Relaxed structures from a DFT study of Ta(CH3CH(CH2)CH3)Cl4 adsorbed on Al-terminated Al3Ta(110)

They can include metastable forms and reference structures, such as a clean host or a free molecule. Learned potentials proposed many of the starting structures, and made any amorphous part.

A slab (Al66C4Cl4H9Ta19, net moment 0.7 μB), relaxed in rev-vdW-DF2 with the first 48 atoms held:
102
Lattice="10.8783 0 0 -2.7196 12.8247 0 0 0 27.5" pbc="T T F"
Al 1.36 2.138 6
Al 4.079 2.138 6
Al 6.799 2.138 6
Al 9.518 2.138 6
Al -1.36 6.412 6
Al 1.36 6.412 6
Al 4.079 6.412 6
Al 6.799 6.412 6
Al -1.36 10.687 6
Al 1.36 10.687 6
Al 4.079 10.687 6
Al 6.799 10.687 6
Al 0 0 7.36
Ta 2.72 0 7.36
Al 5.439 0 7.36
Ta 8.159 0 7.36
Ta 0 4.275 7.36
Al 2.72 4.275 7.36
Ta 5.439 4.275 7.36
Al 8.159 4.275 7.36
Al 0 8.55 7.36
Ta 2.72 8.55 7.36
Al 5.439 8.55 7.36
Ta 8.159 8.55 7.36
Al 1.36 2.138 8.72
Al 4.079 2.138 8.72
Al 6.799 2.138 8.72
Al 9.518 2.138 8.72
Al -1.36 6.412 8.72
Al 1.36 6.412 8.72
Al 4.079 6.412 8.72
Al 6.799 6.412 8.72
Al -1.36 10.687 8.72
Al 1.36 10.687 8.72
Al 4.079 10.687 8.72
Al 6.799 10.687 8.72
Ta 0 0 10.079
Al 2.72 0 10.079
Ta 5.439 0 10.079
Al 8.159 0 10.079
Al 0 4.275 10.079
Ta 2.72 4.275 10.079
Al 5.439 4.275 10.079
Ta 8.159 4.275 10.079
Ta 0 8.55 10.079
Al 2.72 8.55 10.079
Ta 5.439 8.55 10.079
Al 8.159 8.55 10.079
Al 1.36 2.132 11.415
Al 4.08 2.138 11.413
Al 6.799 2.143 11.415
Al 9.519 2.138 11.418
Al 1.358 6.407 11.388
Al 4.081 6.406 11.389
Al 6.802 6.419 11.429
Al 9.516 6.418 11.42
Al -1.363 10.681 11.427
Al 1.359 10.693 11.387
Al 4.082 10.693 11.387
Al 6.802 10.681 11.424
Ta 0.004 4.289 12.779
Ta 5.434 4.293 12.774
Ta 2.72 8.55 12.772
Ta 0.005 12.805 12.775
Ta 5.436 12.813 12.779
Ta 8.158 8.55 12.877
Al 5.439 0.031 12.987
Al 2.72 4.245 12.987
Al 8.158 4.295 13.039
Al 0.015 8.55 12.968
Al 5.425 8.55 12.969
Al 8.159 12.805 13.041
Al 1.394 6.396 14.002
Al 4.052 6.395 14.006
Al 1.392 10.704 14.003
Al 4.049 10.705 14.001
Al 1.356 2.134 14.057
Al 4.079 2.138 14.052
Al 6.803 2.141 14.057
Al 9.519 2.137 14.062
Al -1.321 6.397 14.12
Al 6.761 6.392 14.14
Al -1.317 10.705 14.134
Al 6.764 10.702 14.125
Ta 8.184 8.547 15.9
Cl 6.544 6.713 16.43
Cl -0.985 6.809 16.397
Cl -1.003 10.31 16.42
Cl 6.446 10.305 16.386
C 8.011 8.653 18.196
H 6.932 8.481 18.354
H -0.08 8.332 18.462
H 8.185 9.712 18.46
H 8.836 6.739 18.809
C 8.793 7.777 19.187
C -0.654 8.281 19.398
H -0.672 9.295 19.831
H -0.104 7.629 20.094
H 7.048 7.314 20.425
C 8.061 7.729 20.536
H 7.966 8.741 20.962
H 8.608 7.106 21.263

A slab (Al66C4Cl4H9Ta19, net moment 0.7 μB), relaxed in rev-vdW-DF2 with the first 48 atoms held:
102
Lattice="10.8783 0 0 -2.7196 12.8247 0 0 0 27.5" pbc="T T F"
Al 1.36 2.138 6
Al 4.079 2.138 6
Al 6.799 2.138 6
Al 9.518 2.138 6
Al -1.36 6.412 6
Al 1.36 6.412 6
Al 4.079 6.412 6
Al 6.799 6.412 6
Al -1.36 10.687 6
Al 1.36 10.687 6
Al 4.079 10.687 6
Al 6.799 10.687 6
Al 0 0 7.36
Ta 2.72 0 7.36
Al 5.439 0 7.36
Ta 8.159 0 7.36
Ta 0 4.275 7.36
Al 2.72 4.275 7.36
Ta 5.439 4.275 7.36
Al 8.159 4.275 7.36
Al 0 8.55 7.36
Ta 2.72 8.55 7.36
Al 5.439 8.55 7.36
Ta 8.159 8.55 7.36
Al 1.36 2.138 8.72
Al 4.079 2.138 8.72
Al 6.799 2.138 8.72
Al 9.518 2.138 8.72
Al -1.36 6.412 8.72
Al 1.36 6.412 8.72
Al 4.079 6.412 8.72
Al 6.799 6.412 8.72
Al -1.36 10.687 8.72
Al 1.36 10.687 8.72
Al 4.079 10.687 8.72
Al 6.799 10.687 8.72
Ta 0 0 10.079
Al 2.72 0 10.079
Ta 5.439 0 10.079
Al 8.159 0 10.079
Al 0 4.275 10.079
Ta 2.72 4.275 10.079
Al 5.439 4.275 10.079
Ta 8.159 4.275 10.079
Ta 0 8.55 10.079
Al 2.72 8.55 10.079
Ta 5.439 8.55 10.079
Al 8.159 8.55 10.079
Al 1.359 2.132 11.415
Al 4.079 2.138 11.414
Al 6.799 2.143 11.415
Al 9.518 2.138 11.418
Al 1.357 6.406 11.39
Al 4.08 6.407 11.386
Al 6.802 6.419 11.423
Al 9.515 6.418 11.428
Al -1.363 10.681 11.426
Al 1.358 10.693 11.386
Al 4.081 10.693 11.387
Al 6.802 10.681 11.426
Ta 0.002 4.288 12.781
Ta 5.434 4.296 12.775
Ta 2.719 8.551 12.771
Ta 0.004 12.805 12.774
Ta 5.435 12.811 12.781
Ta 8.159 8.55 12.877
Al 5.439 0.032 12.987
Al 2.719 4.245 12.988
Al 8.158 4.295 13.04
Al 0.014 8.548 12.967
Al 5.424 8.552 12.964
Al 8.159 12.805 13.042
Al 1.388 6.396 14.006
Al 4.046 6.396 14.001
Al 1.389 10.706 14
Al 4.046 10.705 14.002
Al 1.356 2.133 14.057
Al 4.079 2.138 14.053
Al 6.801 2.142 14.059
Al 9.518 2.137 14.062
Al -1.325 6.394 14.139
Al 6.758 6.399 14.121
Al -1.323 10.702 14.127
Al 6.759 10.705 14.134
Ta 8.138 8.549 15.896
Cl -1.082 6.743 16.425
Cl 6.402 6.843 16.394
Cl -0.983 10.283 16.387
Cl 6.418 10.294 16.417
C 8.256 8.693 18.197
H 8.156 9.777 18.366
H 7.845 5.928 18.533
H -1.576 8.445 18.455
H 6.297 7.941 18.762
C 7.322 7.966 19.177
C 7.77 6.527 19.45
H 8.764 6.529 19.928
H 7.071 6.018 20.131
H 6.862 9.762 20.341
C 7.241 8.742 20.501
H 8.237 8.82 20.965
H 6.573 8.236 21.216

A slab (Al66C4Cl4H9Ta19, net moment 0.5 μB), relaxed in rev-vdW-DF2 with the first 48 atoms held:
102
Lattice="10.8783 0 0 -2.7196 12.8247 0 0 0 27.5" pbc="T T F"
Al 1.36 2.138 6
Al 4.079 2.138 6
Al 6.799 2.138 6
Al 9.518 2.138 6
Al -1.36 6.412 6
Al 1.36 6.412 6
Al 4.079 6.412 6
Al 6.799 6.412 6
Al -1.36 10.687 6
Al 1.36 10.687 6
Al 4.079 10.687 6
Al 6.799 10.687 6
Al 0 0 7.36
Ta 2.72 0 7.36
Al 5.439 0 7.36
Ta 8.159 0 7.36
Ta 0 4.275 7.36
Al 2.72 4.275 7.36
Ta 5.439 4.275 7.36
Al 8.159 4.275 7.36
Al 0 8.55 7.36
Ta 2.72 8.55 7.36
Al 5.439 8.55 7.36
Ta 8.159 8.55 7.36
Al 1.36 2.138 8.72
Al 4.079 2.138 8.72
Al 6.799 2.138 8.72
Al 9.518 2.138 8.72
Al -1.36 6.412 8.72
Al 1.36 6.412 8.72
Al 4.079 6.412 8.72
Al 6.799 6.412 8.72
Al -1.36 10.687 8.72
Al 1.36 10.687 8.72
Al 4.079 10.687 8.72
Al 6.799 10.687 8.72
Ta 0 0 10.079
Al 2.72 0 10.079
Ta 5.439 0 10.079
Al 8.159 0 10.079
Al 0 4.275 10.079
Ta 2.72 4.275 10.079
Al 5.439 4.275 10.079
Ta 8.159 4.275 10.079
Ta 0 8.55 10.079
Al 2.72 8.55 10.079
Ta 5.439 8.55 10.079
Al 8.159 8.55 10.079
Al 1.356 2.131 11.434
Al 4.08 2.134 11.39
Al 6.798 2.135 11.386
Al 9.522 2.133 11.429
Al -1.36 6.413 11.422
Al 1.358 6.406 11.42
Al 4.079 6.412 11.416
Al 6.801 6.419 11.42
Al -1.363 10.691 11.431
Al 1.361 10.69 11.39
Al 4.079 10.691 11.387
Al 6.803 10.694 11.43
Ta 2.735 0 12.746
Ta 8.147 0 12.756
Ta 0.001 4.257 12.786
Ta 5.437 4.281 12.788
Ta 2.72 8.545 12.788
Ta 8.157 8.569 12.787
Al 0.002 0 12.999
Al 5.439 0 12.982
Al 2.718 4.265 13.013
Al 8.158 4.275 13.009
Al -0.001 8.553 13.018
Al 5.438 8.557 13.004
Al 4.098 2.11 14.005
Al 6.773 2.112 13.999
Al 1.375 10.715 14.004
Al 4.052 10.713 14.003
Al 9.516 2.155 14.141
Al -1.361 6.412 14.065
Al 1.345 6.398 14.06
Al 4.078 6.413 14.056
Al 6.812 6.428 14.062
Al 1.36 2.141 14.168
Al -1.362 10.685 14.152
Al 6.795 10.674 14.152
Ta 10.798 0.009 15.934
Cl 9.156 1.878 16.419
Cl 6.475 10.947 16.449
Cl -1.1 11.059 16.435
Cl 1.627 1.771 16.469
C 10.607 0.094 18.19
H 6.797 12.805 18.316
H -0.048 1.137 18.476
H -0.245 12.508 18.565
H -2.268 10.956 18.782
C -2.29 11.983 19.187
C -0.854 12.432 19.476
H 1.859 0.6 19.954
H -0.351 11.733 20.161
H 6.772 11.547 20.328
C 7.79 11.93 20.498
H 10.423 0.111 20.94
H 8.283 11.278 21.236

A slab (Al66C4Cl4H9Ta19, net moment 0.6 μB), relaxed in rev-vdW-DF2 with the first 48 atoms held:
102
Lattice="10.8783 0 0 -2.7196 12.8247 0 0 0 27.5" pbc="T T F"
Al 1.36 2.138 6
Al 4.079 2.138 6
Al 6.799 2.138 6
Al 9.518 2.138 6
Al -1.36 6.412 6
Al 1.36 6.412 6
Al 4.079 6.412 6
Al 6.799 6.412 6
Al -1.36 10.687 6
Al 1.36 10.687 6
Al 4.079 10.687 6
Al 6.799 10.687 6
Al 0 0 7.36
Ta 2.72 0 7.36
Al 5.439 0 7.36
Ta 8.159 0 7.36
Ta 0 4.275 7.36
Al 2.72 4.275 7.36
Ta 5.439 4.275 7.36
Al 8.159 4.275 7.36
Al 0 8.55 7.36
Ta 2.72 8.55 7.36
Al 5.439 8.55 7.36
Ta 8.159 8.55 7.36
Al 1.36 2.138 8.72
Al 4.079 2.138 8.72
Al 6.799 2.138 8.72
Al 9.518 2.138 8.72
Al -1.36 6.412 8.72
Al 1.36 6.412 8.72
Al 4.079 6.412 8.72
Al 6.799 6.412 8.72
Al -1.36 10.687 8.72
Al 1.36 10.687 8.72
Al 4.079 10.687 8.72
Al 6.799 10.687 8.72
Ta 0 0 10.079
Al 2.72 0 10.079
Ta 5.439 0 10.079
Al 8.159 0 10.079
Al 0 4.275 10.079
Ta 2.72 4.275 10.079
Al 5.439 4.275 10.079
Ta 8.159 4.275 10.079
Ta 0 8.55 10.079
Al 2.72 8.55 10.079
Ta 5.439 8.55 10.079
Al 8.159 8.55 10.079
Al 1.362 2.13 11.39
Al 4.084 2.144 11.433
Al 6.796 2.146 11.422
Al 9.515 2.133 11.384
Al 1.363 6.415 11.378
Al 4.081 6.404 11.415
Al 9.514 6.42 11.379
Al -1.359 10.686 11.415
Al 1.36 10.695 11.418
Al 4.082 10.687 11.42
Al 6.8 10.68 11.417
Al 6.792 6.407 11.455
Ta 2.715 0.018 12.774
Ta 8.163 0.017 12.788
Ta 0.003 4.278 12.76
Ta 2.718 8.533 12.778
Ta 8.162 8.523 12.778
Al 2.706 4.268 12.942
Ta 5.437 4.278 12.885
Al 5.439 0.033 13.049
Al 8.18 4.267 12.953
Al 5.443 8.525 13.035
Al -0.001 8.581 12.995
Al 8.161 12.796 12.989
Al 1.338 2.123 14.011
Al 9.56 2.126 14
Al -1.337 6.422 13.991
Al 1.32 6.425 13.983
Al 4.048 2.128 14.145
Al 6.853 2.159 14.124
Al 4.033 6.43 14.104
Al -1.361 10.687 14.054
Al 1.364 10.694 14.059
Al 4.077 10.689 14.064
Al 6.796 10.683 14.06
Al 6.838 6.413 14.246
Ta 5.523 4.482 15.843
H 6.942 7.46 15.973
H 9.334 5.248 16.183
Cl 7.394 2.897 16.32
Cl 3.461 5.868 16.309
H -1.269 7.038 16.343
Cl 3.997 2.431 16.38
C 6.756 6.459 16.452
C 9.291 6.114 16.869
H 5.844 6.717 17.019
C 7.906 6.282 17.479
H -0.827 5.931 17.645
H 8.083 8.415 17.915
H 7.69 5.374 18.059
Cl 5.41 4.4 18.303
C 7.894 7.468 18.451
H 6.923 7.551 18.959
H 8.673 7.355 19.221

A slab (Al66C4Cl4H9Ta19, net moment 0.5 μB), relaxed in rev-vdW-DF2 with the first 48 atoms held:
102
Lattice="10.8783 0 0 -2.7196 12.8247 0 0 0 27.5" pbc="T T F"
Al 1.36 2.138 6
Al 4.079 2.138 6
Al 6.799 2.138 6
Al 9.518 2.138 6
Al -1.36 6.412 6
Al 1.36 6.412 6
Al 4.079 6.412 6
Al 6.799 6.412 6
Al -1.36 10.687 6
Al 1.36 10.687 6
Al 4.079 10.687 6
Al 6.799 10.687 6
Al 0 0 7.36
Ta 2.72 0 7.36
Al 5.439 0 7.36
Ta 8.159 0 7.36
Ta 0 4.275 7.36
Al 2.72 4.275 7.36
Ta 5.439 4.275 7.36
Al 8.159 4.275 7.36
Al 0 8.55 7.36
Ta 2.72 8.55 7.36
Al 5.439 8.55 7.36
Ta 8.159 8.55 7.36
Al 1.36 2.138 8.72
Al 4.079 2.138 8.72
Al 6.799 2.138 8.72
Al 9.518 2.138 8.72
Al -1.36 6.412 8.72
Al 1.36 6.412 8.72
Al 4.079 6.412 8.72
Al 6.799 6.412 8.72
Al -1.36 10.687 8.72
Al 1.36 10.687 8.72
Al 4.079 10.687 8.72
Al 6.799 10.687 8.72
Ta 0 0 10.079
Al 2.72 0 10.079
Ta 5.439 0 10.079
Al 8.159 0 10.079
Al 0 4.275 10.079
Ta 2.72 4.275 10.079
Al 5.439 4.275 10.079
Ta 8.159 4.275 10.079
Ta 0 8.55 10.079
Al 2.72 8.55 10.079
Ta 5.439 8.55 10.079
Al 8.159 8.55 10.079
Al 1.359 2.137 11.422
Al 4.077 2.131 11.421
Al 6.799 2.138 11.416
Al 9.521 2.144 11.42
Al -1.356 6.418 11.429
Al 1.356 6.417 11.432
Al 4.08 6.415 11.387
Al 6.799 6.415 11.389
Al -1.356 10.683 11.436
Al 1.355 10.681 11.428
Al 4.08 10.684 11.385
Al 6.797 10.685 11.389
Ta 8.142 8.549 12.745
Ta 8.157 0.005 12.788
Ta -0.001 4.293 12.787
Ta 5.44 4.27 12.789
Ta 2.732 8.551 12.753
Ta 0 12.807 12.789
Al 2.719 4.278 13.013
Al 8.159 4.284 13.011
Al 5.439 8.55 12.98
Al -0.003 8.551 12.999
Al -2.719 12.82 13.021
Al 2.72 12.817 13.005
Al 4.101 6.439 14.002
Al 6.778 6.441 14.002
Al 4.106 10.661 13.998
Al 6.782 10.659 14.003
Al 1.359 2.139 14.065
Al 4.065 2.123 14.062
Al 6.799 2.138 14.057
Al 9.532 2.153 14.061
Al 1.359 10.699 14.146
Al -1.357 6.412 14.152
Al 1.363 6.402 14.153
Al -1.364 10.692 14.167
Ta 0.06 8.553 15.939
Cl 1.688 6.705 16.449
Cl 9.224 6.802 16.436
Cl 1.732 10.387 16.425
Cl -1.651 10.319 16.465
C 0.19 8.675 18.203
H 1.25 8.465 18.441
H 0.053 9.752 18.389
H -0.168 5.877 18.528
H 9.149 7.864 18.826
C -0.691 7.904 19.203
C -0.205 6.473 19.448
H 0.811 6.489 19.877
H -0.861 5.954 20.163
H -1.141 9.681 20.403
C -0.733 8.668 20.536
H 0.279 8.764 20.96
H -1.359 8.141 21.273
